Relaxed crystal structures

SrHg3 (P4/mbm), relaxed in r2SCAN+rVV10:
{"group": "P4/mbm", "cell": {"a": 6.751, "c": 4.726}, "sites": [["Sr", "2a", 0, 0, 0], ["Hg", "2d", 0, 0.5, 0], ["Hg", "4h", 0.2123, 0.7123, 0.5]]}

SrHg2 (P6/mmm), relaxed in r2SCAN+rVV10:
{"group": "P6/mmm", "cell": {"a": 5.007, "c": 3.835}, "sites": [["Sr", "1a", 0, 0, 0], ["Hg", "2d", "1/3", "2/3", 0.5]]}

SrHgSn (P63mc), relaxed in r2SCAN+rVV10:
{"group": "P6_3mc", "cell": {"a": 4.921, "c": 8.157}, "sites": [["Sr", "2a", 0, 0, 0], ["Hg", "2b", "1/3", "2/3", 0.2986], ["Sn", "2b", "1/3", "2/3", 0.7156]]}

SrHg3 (P63/mmc), relaxed in r2SCAN+rVV10:
{"group": "P6_3/mmc", "cell": {"a": 6.901, "c": 5.112}, "sites": [["Sr", "2c", "1/3", "2/3", 0.25], ["Hg", "6h", 0.8446, 0.6892, 0.25]]}

Sr2Hg2Te (R-3m), relaxed in r2SCAN+rVV10:
{"group": "R-3m", "cell": {"a": 4.949, "c": 22.661}, "sites": [["Te", "3a", 0, 0, 0], ["Sr", "6c", 0, 0, 0.4147], ["Hg", "6c", 0, 0, 0.1674]]}

Sr3Hg11Te2 (R-3m), relaxed in r2SCAN+rVV10:
{"group": "R-3m", "cell": {"a": 4.947, "c": 63.616}, "sites": [["Sr", "3a", 0, 0, 0], ["Te", "6c", 0, 0, 0.6954], ["Sr", "6c", 0, 0, 0.3909], ["Hg", "6c", 0, 0, 0.0834], ["Hg", "6c", 0, 0, 0.7619], ["Hg", "6c", 0, 0, 0.4479], ["Hg", "6c", 0, 0, 0.1331], ["Hg", "6c", 0, 0, 0.8148], ["Hg", "3b", 0, 0, 0.5]]}

Sr3Mg5Hg6Te2 (R-3m), relaxed in r2SCAN+rVV10:
{"group": "R-3m", "cell": {"a": 4.753, "c": 64.615}, "sites": [["Sr", "3a", 0, 0, 0], ["Te", "6c", 0, 0, 0.6962], ["Sr", "6c", 0, 0, 0.3923], ["Hg", "6c", 0, 0, 0.0886], ["Mg", "6c", 0, 0, 0.7711], ["Hg", "6c", 0, 0, 0.4499], ["Mg", "6c", 0, 0, 0.1351], ["Hg", "6c", 0, 0, 0.8178], ["Mg", "3b", 0, 0, 0.5]]}

SrHg6Te (Cmcm), relaxed in r2SCAN+rVV10:
{"group": "Cmcm", "cell": {"a": 4.567, "b": 43.44, "c": 4.545}, "sites": [["Sr", "4c", 0, 0.2896, 0.25], ["Te", "4c", 0, 0.2128, 0.25], ["Hg", "4c", 0, 0.643, 0.25], ["Hg", "4c", 0, 0.857, 0.25], ["Hg", "4c", 0, 0.085, 0.25], ["Hg", "4c", 0, 0.4143, 0.25], ["Hg", "4c", 0, 0.5284, 0.25], ["Hg", "4c", 0, 0.9715, 0.25]]}

Sr3Hg8Tl3Te2 (R-3m), relaxed in r2SCAN+rVV10:
{"group": "R-3m", "cell": {"a": 4.946, "c": 66.737}, "sites": [["Sr", "3a", 0, 0, 0], ["Te", "6c", 0, 0, 0.6941], ["Sr", "6c", 0, 0, 0.3884], ["Hg", "6c", 0, 0, 0.0817], ["Hg", "6c", 0, 0, 0.7541], ["Tl", "6c", 0, 0, 0.4454], ["Hg", "6c", 0, 0, 0.1306], ["Hg", "6c", 0, 0, 0.8131], ["Tl", "3b", 0, 0, 0.5]]}

Sr3Hg6Cd5Te2 (R-3m), relaxed in r2SCAN+rVV10:
{"group": "R-3m", "cell": {"a": 4.823, "c": 64.88}, "sites": [["Sr", "3a", 0, 0, 0], ["Te", "6c", 0, 0, 0.6956], ["Sr", "6c", 0, 0, 0.3911], ["Hg", "6c", 0, 0, 0.0851], ["Cd", "6c", 0, 0, 0.7664], ["Hg", "6c", 0, 0, 0.4487], ["Cd", "6c", 0, 0, 0.1337], ["Hg", "6c", 0, 0, 0.8165], ["Cd", "3b", 0, 0, 0.5]]}

Sr3Hg2 (P4/mbm), relaxed in r2SCAN+rVV10:
{"group": "P4/mbm", "cell": {"a": 8.813, "c": 4.574}, "sites": [["Sr", "2a", 0, 0, 0], ["Sr", "4h", 0.1564, 0.6564, 0.5], ["Hg", "4g", 0.3623, 0.8623, 0]]}
